Relaxed structures from a DFT study of atomic Mo adsorbed on Si-terminated tetragonal MoSi2(112) precovered with 7.3 Si per nm²

They can include metastable forms and reference structures, such as a clean host or a free molecule. Learned potentials proposed many of the starting structures, and made any amorphous part.

A slab (Mo25Si69), relaxed in rev-vdW-DF2 with the first 48 atoms held:
94
Lattice="12.8556 0 0 -3.222 9.6417 0 0 0 22.5" pbc="T T F"
Si 3.178 3.18 6
Si 9.606 3.18 6
Si -0.039 6.394 6
Si 6.389 6.394 6
Si 3.172 9.608 6
Si 9.6 9.608 6
Si 5.609 2.397 6.673
Si 12.036 2.397 6.673
Si 2.392 5.611 6.673
Si 8.82 5.611 6.673
Si -0.825 8.825 6.673
Si 5.603 8.825 6.673
Mo 1.581 1.583 7.321
Mo 8.009 1.583 7.321
Mo 4.793 4.797 7.321
Mo 11.22 4.797 7.321
Mo 1.576 8.011 7.321
Mo 8.004 8.011 7.321
Si 3.982 0.769 7.968
Si 10.41 0.769 7.968
Si 0.765 3.983 7.968
Si 7.193 3.983 7.968
Si 3.977 7.197 7.968
Si 10.404 7.197 7.968
Si 3.196 3.199 8.641
Si 9.624 3.199 8.641
Si -0.02 6.413 8.641
Si 6.407 6.413 8.641
Si 3.191 9.627 8.641
Si 9.619 9.627 8.641
Mo 5.597 2.385 9.289
Mo 12.024 2.385 9.289
Mo 2.38 5.599 9.289
Mo 8.808 5.599 9.289
Mo -0.836 8.813 9.289
Mo 5.591 8.813 9.289
Si 1.57 1.571 9.937
Si 7.997 1.571 9.937
Si 4.781 4.785 9.937
Si 11.209 4.785 9.937
Si 1.564 7.999 9.937
Si 7.992 7.999 9.937
Si 4 0.787 10.609
Si 10.428 0.787 10.609
Si 0.784 4.001 10.609
Si 7.212 4.001 10.609
Si 3.995 7.215 10.609
Si 10.423 7.215 10.609
Mo 3.191 3.2 11.272
Mo 9.616 3.179 11.269
Mo -0.036 6.404 11.292
Mo 6.391 6.403 11.291
Mo 3.166 9.612 11.303
Mo 9.616 9.617 11.299
Si 2.365 5.625 11.939
Si 8.824 5.577 11.942
Si -0.829 8.816 11.904
Si 5.598 2.381 11.975
Si 12.017 2.374 11.96
Si 5.574 8.82 11.955
Si 1.58 1.597 12.5
Si 8.009 1.555 12.534
Si 4.81 4.802 12.52
Si 11.223 4.805 12.511
Si 8.008 8.019 12.482
Si 1.569 8.036 12.601
Mo 10.426 0.751 13.206
Mo 0.813 4.003 13.202
Mo 7.299 4.008 13.221
Mo 10.382 7.237 13.195
Mo 3.931 0.858 13.258
Mo 4.043 7.236 13.269
Si 9.689 3.164 13.823
Si 3.176 3.26 13.779
Si 6.438 6.332 13.832
Si 12.817 0.016 13.887
Si -0.051 6.392 13.928
Si 3.087 9.61 13.985
Si -0.819 8.719 14.49
Si 2.267 5.644 14.592
Si 8.871 5.64 14.679
Si 5.725 8.681 14.665
Si 7.368 2.042 14.896
Si -1.127 4.175 14.905
Si 1.59 1.578 15.004
Si 4.696 4.918 15.05
Si 8.072 7.931 15.065
Mo 1.509 8.019 15.083
Si 5.037 2.361 15.266
Si 11.616 1.796 15.368
Si 9.345 1.035 15.79
Si -1.944 6.325 15.813
Si 3.679 0.505 16.024
Si 3.702 7.043 15.996

A slab (Mo25Si69), relaxed in rev-vdW-DF2 with the first 48 atoms held:
94
Lattice="12.8556 0 0 -3.222 9.6417 0 0 0 22.5" pbc="T T F"
Si 3.178 3.18 6
Si 9.606 3.18 6
Si -0.039 6.394 6
Si 6.389 6.394 6
Si 3.172 9.608 6
Si 9.6 9.608 6
Si 5.609 2.397 6.673
Si 12.036 2.397 6.673
Si 2.392 5.611 6.673
Si 8.82 5.611 6.673
Si -0.825 8.825 6.673
Si 5.603 8.825 6.673
Mo 1.581 1.583 7.321
Mo 8.009 1.583 7.321
Mo 4.793 4.797 7.321
Mo 11.22 4.797 7.321
Mo 1.576 8.011 7.321
Mo 8.004 8.011 7.321
Si 3.982 0.769 7.968
Si 10.41 0.769 7.968
Si 0.765 3.983 7.968
Si 7.193 3.983 7.968
Si 3.977 7.197 7.968
Si 10.404 7.197 7.968
Si 3.196 3.199 8.641
Si 9.624 3.199 8.641
Si -0.02 6.413 8.641
Si 6.407 6.413 8.641
Si 3.191 9.627 8.641
Si 9.619 9.627 8.641
Mo 5.597 2.385 9.289
Mo 12.024 2.385 9.289
Mo 2.38 5.599 9.289
Mo 8.808 5.599 9.289
Mo -0.836 8.813 9.289
Mo 5.591 8.813 9.289
Si 1.57 1.571 9.937
Si 7.997 1.571 9.937
Si 4.781 4.785 9.937
Si 11.209 4.785 9.937
Si 1.564 7.999 9.937
Si 7.992 7.999 9.937
Si 4 0.787 10.609
Si 10.428 0.787 10.609
Si 0.784 4.001 10.609
Si 7.212 4.001 10.609
Si 3.995 7.215 10.609
Si 10.423 7.215 10.609
Mo 3.187 3.182 11.277
Mo 9.604 3.204 11.281
Mo -0.025 6.395 11.266
Mo 6.408 6.407 11.326
Mo 3.167 9.622 11.284
Mo 9.619 9.617 11.273
Si 12.023 2.412 11.932
Si 2.369 5.591 11.892
Si -0.846 8.778 11.901
Si 5.605 2.375 11.97
Si 8.801 5.591 11.955
Si 5.589 8.832 11.993
Si 1.605 1.577 12.442
Si 4.79 4.826 12.538
Si -1.604 4.858 12.538
Si 8.012 1.548 12.585
Si 1.571 8.008 12.583
Si 7.992 8.062 12.584
Mo 3.965 0.782 13.242
Mo 10.46 0.869 13.16
Mo 3.95 7.226 13.188
Mo 0.826 3.962 13.252
Mo 7.232 4.017 13.325
Mo 10.425 7.197 13.257
Si 12.781 0.059 13.76
Si 3.271 3.241 13.784
Si 9.621 3.184 13.79
Si 3.142 9.59 13.834
Si 6.46 6.407 13.892
Si 2.103 5.962 14.385
Si -0.275 6.094 14.393
Si -0.513 8.533 14.388
Si 11.803 2.89 14.664
Si 9.044 5.396 14.713
Si 1.505 1.808 14.831
Si 7.379 1.891 15.015
Si 5.095 4.296 14.99
Si 8.456 7.622 15.081
Si 5.21 7.959 15.214
Si 9.262 0.513 15.413
Si 5.018 1.912 15.396
Si 11.539 0.882 15.899
Si 3.872 6.149 15.937
Si -2.042 6.449 15.937
Mo -2.479 9.007 15.852
Si 3.119 0.604 16.122

A slab (Mo24Si69), relaxed in rev-vdW-DF2 with the first 48 atoms held:
93
Lattice="12.8556 0 0 -3.222 9.6417 0 0 0 22.5" pbc="T T F"
Si 3.178 3.18 6
Si 9.606 3.18 6
Si -0.039 6.394 6
Si 6.389 6.394 6
Si 3.172 9.608 6
Si 9.6 9.608 6
Si 5.609 2.397 6.673
Si 12.036 2.397 6.673
Si 2.392 5.611 6.673
Si 8.82 5.611 6.673
Si -0.825 8.825 6.673
Si 5.603 8.825 6.673
Mo 1.581 1.583 7.321
Mo 8.009 1.583 7.321
Mo 4.793 4.797 7.321
Mo 11.22 4.797 7.321
Mo 1.576 8.011 7.321
Mo 8.004 8.011 7.321
Si 3.982 0.769 7.968
Si 10.41 0.769 7.968
Si 0.765 3.983 7.968
Si 7.193 3.983 7.968
Si 3.977 7.197 7.968
Si 10.404 7.197 7.968
Si 3.196 3.199 8.641
Si 9.624 3.199 8.641
Si -0.02 6.413 8.641
Si 6.407 6.413 8.641
Si 3.191 9.627 8.641
Si 9.619 9.627 8.641
Mo 5.597 2.385 9.289
Mo 12.024 2.385 9.289
Mo 2.38 5.599 9.289
Mo 8.808 5.599 9.289
Mo -0.836 8.813 9.289
Mo 5.591 8.813 9.289
Si 1.57 1.571 9.937
Si 7.997 1.571 9.937
Si 4.781 4.785 9.937
Si 11.209 4.785 9.937
Si 1.564 7.999 9.937
Si 7.992 7.999 9.937
Si 4 0.787 10.609
Si 10.428 0.787 10.609
Si 0.784 4.001 10.609
Si 7.212 4.001 10.609
Si 3.995 7.215 10.609
Si 10.423 7.215 10.609
Mo 3.181 3.186 11.266
Mo 9.607 3.182 11.271
Mo -0.029 6.399 11.329
Mo 6.399 6.402 11.3
Mo 3.178 9.619 11.278
Mo 9.605 9.618 11.281
Si 2.38 5.592 11.94
Si 8.813 5.579 11.944
Si -0.837 8.82 11.907
Si 5.583 8.829 11.91
Si 5.597 2.381 11.954
Si 12.022 2.376 11.955
Si 1.589 1.572 12.534
Si 4.783 4.811 12.544
Si 11.221 4.802 12.538
Si 8.023 8.021 12.474
Si 7.991 1.554 12.559
Si 1.6 8.014 12.652
Mo 3.995 0.802 13.198
Mo 10.431 0.759 13.216
Mo 4.029 7.257 13.216
Mo 10.4 7.257 13.23
Mo 0.823 3.994 13.271
Mo 7.25 4.022 13.287
Si 0.007 0.013 13.837
Si 9.64 3.142 13.783
Si 3.21 3.203 13.777
Si 6.445 6.408 13.833
Si 3.13 9.615 13.846
Si -0.016 6.373 13.913
Si -0.577 8.628 14.475
Si 8.894 5.551 14.624
Si 2.362 5.698 14.569
Si 5.631 8.723 14.555
Si 1.076 1.913 14.989
Si 7.389 1.985 14.979
Si -1.351 4.282 14.986
Si 5.009 4.398 15.011
Si 8.127 8.016 15.014
Si 11.496 1.909 15.327
Si 5 1.977 15.31
Si 9.357 0.895 15.915
Si 2.999 0.76 15.951
Si 10.636 6.346 15.975
Si 4.033 6.412 16.006
